Relaxed structures: R-3m CsICl2(01-12) on I-42d CuGaSe2(101)

2 cells of CsICl2(01-12) on 2 of CuGaSe2(101), with [01-1-1] along [010]; the film is strained by +2.8% and −0.8% in the plane and −0.9% along its normal. The learned potential PET-MAD placed the film on the substrate, for up to three pairs of terminations. DFT then relaxed up to 6 Å on each side of the interface, with the rest of the substrate held and the rest of the film rigid, and the same atoms of each slab alone.

The interface (20 Cl, 10 Cs, 20 Cu, 20 Ga, 10 I and 40 Se atoms), relaxed in r2SCAN+rVV10:
120
Lattice="5.5943 0 0 0 12.3769 0 0 0 60.48" pbc="T T F"
Se 3.815 1.667 7.755
Se 1.018 7.855 7.755
Cu 5.514 0.382 8.446
Cu 2.717 6.571 8.446
Cu 5.272 2.949 9.041
Cu 2.475 9.137 9.041
Se 4.3 5.226 9.338
Se 1.503 11.415 9.338
Ga 2.882 1.01 9.847
Ga 0.085 7.199 9.847
Se 1.42 2.841 10.592
Se 4.217 9.029 10.592
Ga 2.802 4.752 11.188
Ga 0.004 10.941 11.188
Se 4.192 0.419 11.827
Se 1.395 6.607 11.827
Cu 5.589 2.265 12.431
Cu 2.792 8.454 12.431
Se 4.217 4.126 13.054
Se 1.42 10.314 13.054
Cu 0 5.989 13.678
Cu 2.797 12.177 13.678
Se 1.399 1.654 14.282
Se 4.196 7.842 14.282
Ga 2.797 3.527 14.925
Ga 0 9.715 14.925
Se 1.377 5.39 15.549
Se 4.174 11.579 15.549
Ga 0 1.065 16.173
Ga 2.797 7.253 16.173
Se 4.196 2.938 16.816
Se 1.399 9.126 16.816
Cu 0 4.791 17.421
Cu 2.797 10.98 17.421
Se 1.42 0.466 18.044
Se 4.217 6.654 18.044
Cu 2.797 2.329 18.668
Cu 0 8.518 18.668
Se 1.399 4.183 19.273
Se 4.196 10.371 19.273
Ga 2.797 6.055 19.916
Ga 0 12.244 19.916
Se 4.174 1.73 20.539
Se 1.377 7.919 20.539
Ga 0 3.593 21.163
Ga 2.797 9.782 21.163
Se 4.196 5.466 21.806
Se 1.399 11.655 21.806
Cu 2.797 1.131 22.411
Cu 0 7.32 22.411
Se 1.42 2.994 23.035
Se 4.217 9.183 23.035
Cu 2.797 4.858 23.658
Cu 0 11.046 23.658
Se 4.196 0.523 24.263
Se 1.399 6.711 24.263
Ga 0 2.396 24.906
Ga 2.797 8.584 24.906
Se 4.174 4.259 25.53
Se 1.377 10.447 25.53
Ga 0 6.122 26.153
Ga 2.797 12.31 26.153
Se 1.39 1.808 26.799
Se 4.184 7.981 26.799
Cu 2.791 3.663 27.417
Cu 5.552 9.86 27.382
Se 1.402 5.512 28.025
Se 4.209 11.725 27.998
Cu 0.022 1.175 28.689
Cu 2.854 7.306 28.716
Se 1.472 9.231 29.107
Se 4.188 3.03 29.23
Ga 2.797 11.141 29.934
Ga 5.589 4.905 29.963
Se 1.293 0.518 30.585
Se 4.154 6.729 30.63
Ga 5.482 8.701 30.832
Ga 2.611 2.462 31.031
Se 4.322 10.573 31.658
Se 1.376 4.335 31.784
Cl 1.499 8.262 32.526
Cl 3.816 1.86 32.802
I 0.002 8.039 34.633
Cs 3.642 4.699 34.793
I 1.047 1.775 34.954
Cs 3.363 11.193 35.052
Cl 4.396 1.765 36.577
Cl 4.05 7.893 36.601
Cl 0.652 4.939 37.235
Cl 0.636 10.965 37.232
Cs 1.492 1.762 38.904
I 4.289 4.856 38.904
Cs 1.492 7.95 38.904
I 4.289 11.045 38.904
Cl 2.341 4.856 40.562
Cl 2.341 11.044 40.562
Cl 4.315 1.762 41.26
Cl 4.315 7.95 41.26
I 2.366 1.762 42.918
Cs 5.164 4.856 42.918
I 2.366 7.951 42.918
Cs 5.164 11.045 42.918
Cl 0.417 1.762 44.575
Cl 0.417 7.95 44.575
Cl 2.392 4.856 45.274
Cl 2.392 11.045 45.274
Cs 3.24 1.762 46.932
I 0.443 4.856 46.932
Cs 3.24 7.95 46.932
I 0.443 11.045 46.932
Cl 4.094 4.861 48.604
Cl 4.094 11.049 48.604
Cl 0.474 1.766 49.349
Cl 0.474 7.955 49.349
Cs 1.324 4.862 50.885
Cs 1.324 11.05 50.885
I 4.122 1.758 51.075
I 4.122 7.947 51.075
Cl 2.198 1.755 52.705
Cl 2.198 7.944 52.705

The strained slab of R-3m CsICl2(01-12) alone (20 Cl, 10 Cs and 10 I atoms), relaxed in r2SCAN+rVV10:
40
Lattice="5.5943 0 0 0 12.3769 0 0 0 33.6" pbc="T T F"
Cl 2.606 1.729 7.062
Cl 2.597 7.961 7.061
I 0.68 1.745 8.672
I 0.673 7.948 8.672
Cs 3.473 4.85 8.844
Cs 3.477 11.038 8.853
Cl 4.315 1.759 10.409
Cl 4.308 7.939 10.41
Cl 0.704 4.849 11.119
Cl 0.705 11.036 11.122
Cs 1.556 1.753 12.786
I 4.353 4.848 12.786
Cs 1.556 7.941 12.786
I 4.353 11.036 12.786
Cl 2.404 4.847 14.444
Cl 2.404 11.036 14.444
Cl 4.379 1.753 15.142
Cl 4.379 7.941 15.142
I 2.43 1.753 16.8
Cs 5.227 4.847 16.8
I 2.43 7.942 16.8
Cs 5.227 11.036 16.8
Cl 0.481 1.753 18.457
Cl 0.481 7.941 18.457
Cl 2.456 4.847 19.156
Cl 2.456 11.036 19.156
Cs 3.304 1.753 20.814
I 0.507 4.848 20.814
Cs 3.304 7.941 20.814
I 0.507 11.036 20.814
Cl 4.157 4.852 22.486
Cl 4.157 11.04 22.486
Cl 0.538 1.757 23.232
Cl 0.538 7.946 23.232
Cs 1.388 4.853 24.767
Cs 1.388 11.041 24.767
I 4.186 1.749 24.957
I 4.186 7.938 24.957
Cl 2.262 1.747 26.587
Cl 2.262 7.935 26.587

The interface (20 Cl, 10 Cs, 20 Cu, 20 Ga, 10 I and 40 Se atoms), relaxed in r2SCAN+rVV10:
120
Lattice="5.5943 0 0 0 12.3769 0 0 0 60.48" pbc="T T F"
Se 4.212 5.305 7.727
Se 1.415 11.493 7.727
Se 1.314 2.914 8.739
Se 4.111 9.103 8.739
Ga 2.404 0.838 8.916
Ga 5.201 7.027 8.916
Ga 2.785 4.657 9.512
Ga 5.582 10.845 9.512
Se 4.281 0.423 10.291
Se 1.484 6.612 10.291
Cu 0.112 2.336 10.732
Cu 2.91 8.524 10.732
Se 4.198 4.105 11.429
Se 1.401 10.294 11.429
Cu 5.562 5.978 12.045
Cu 2.765 12.167 12.045
Se 1.393 1.666 12.663
Se 4.191 7.855 12.663
Ga 2.797 3.527 13.304
Ga 0 9.715 13.304
Se 1.377 5.39 13.928
Se 4.174 11.579 13.928
Ga 0 1.065 14.552
Ga 2.797 7.253 14.552
Se 4.196 2.938 15.195
Se 1.399 9.126 15.195
Cu 0 4.791 15.799
Cu 2.797 10.98 15.799
Se 1.42 0.466 16.423
Se 4.217 6.654 16.423
Cu 2.797 2.329 17.047
Cu 0 8.518 17.047
Se 1.399 4.183 17.651
Se 4.196 10.371 17.651
Ga 2.797 6.055 18.294
Ga 0 12.244 18.294
Se 4.174 1.73 18.918
Se 1.377 7.919 18.918
Ga 0 3.593 19.542
Ga 2.797 9.782 19.542
Se 4.196 5.466 20.185
Se 1.399 11.655 20.185
Cu 2.797 1.131 20.789
Cu 0 7.32 20.789
Se 1.42 2.994 21.413
Se 4.217 9.183 21.413
Cu 2.797 4.858 22.037
Cu 0 11.046 22.037
Se 4.196 0.523 22.641
Se 1.399 6.711 22.641
Ga 0 2.396 23.284
Ga 2.797 8.584 23.284
Se 4.174 4.259 23.908
Se 1.377 10.447 23.908
Ga 0 6.122 24.532
Ga 2.797 12.31 24.532
Se 1.399 1.806 25.175
Se 4.196 7.995 25.175
Cu 2.797 3.66 25.779
Cu 0 9.848 25.779
Se 1.42 5.523 26.403
Se 4.217 11.711 26.403
Cu 5.581 1.21 27.036
Cu 2.826 7.365 27.028
Se 4.17 3.056 27.644
Se 1.409 9.201 27.607
Ga 2.789 11.068 28.242
Ga 5.574 4.922 28.267
Se 1.43 0.614 28.858
Se 4.185 6.799 28.91
Ga 2.828 2.469 29.602
Ga 0.143 8.568 29.581
Se 4.309 10.513 30.037
Se 1.397 4.402 30.169
Cu 5.27 0.286 30.33
Cu 2.698 6.425 30.716
Cu 5.155 3.763 31.438
Cu 2.798 9.523 31.463
Se 3.977 1.766 31.554
Se 1.152 7.971 31.646
Cl 3.966 5.374 32.557
Cl 3.452 10.8 33.33
I 1.952 4.884 34.387
Cs 4.62 7.859 34.889
Cs 4.463 1.597 35.038
I 1.526 10.915 34.973
Cl 0.009 4.693 36.192
Cl 5.16 10.947 36.665
Cl 1.722 1.649 37.237
Cl 1.725 7.823 37.242
I 5.351 1.647 38.88
Cs 2.554 4.741 38.88
I 5.351 7.836 38.88
Cs 2.554 10.93 38.88
Cl 3.402 1.647 40.537
Cl 3.402 7.835 40.537
Cl 5.376 4.741 41.236
Cl 5.376 10.93 41.236
Cs 0.63 1.647 42.893
I 3.427 4.741 42.893
Cs 0.63 7.835 42.893
I 3.427 10.93 42.893
Cl 1.478 4.741 44.551
Cl 1.478 10.929 44.551
Cl 3.453 1.647 45.25
Cl 3.453 7.835 45.25
I 1.504 1.647 46.907
Cs 4.302 4.741 46.907
I 1.504 7.836 46.907
Cs 4.302 10.93 46.907
Cl 5.155 1.651 48.579
Cl 5.155 7.84 48.579
Cl 1.535 4.745 49.325
Cl 1.535 10.934 49.325
Cs 2.386 1.653 50.86
Cs 2.386 7.841 50.86
I 5.183 4.737 51.051
I 5.183 10.926 51.051
Cl 3.259 4.735 52.68
Cl 3.259 10.923 52.68
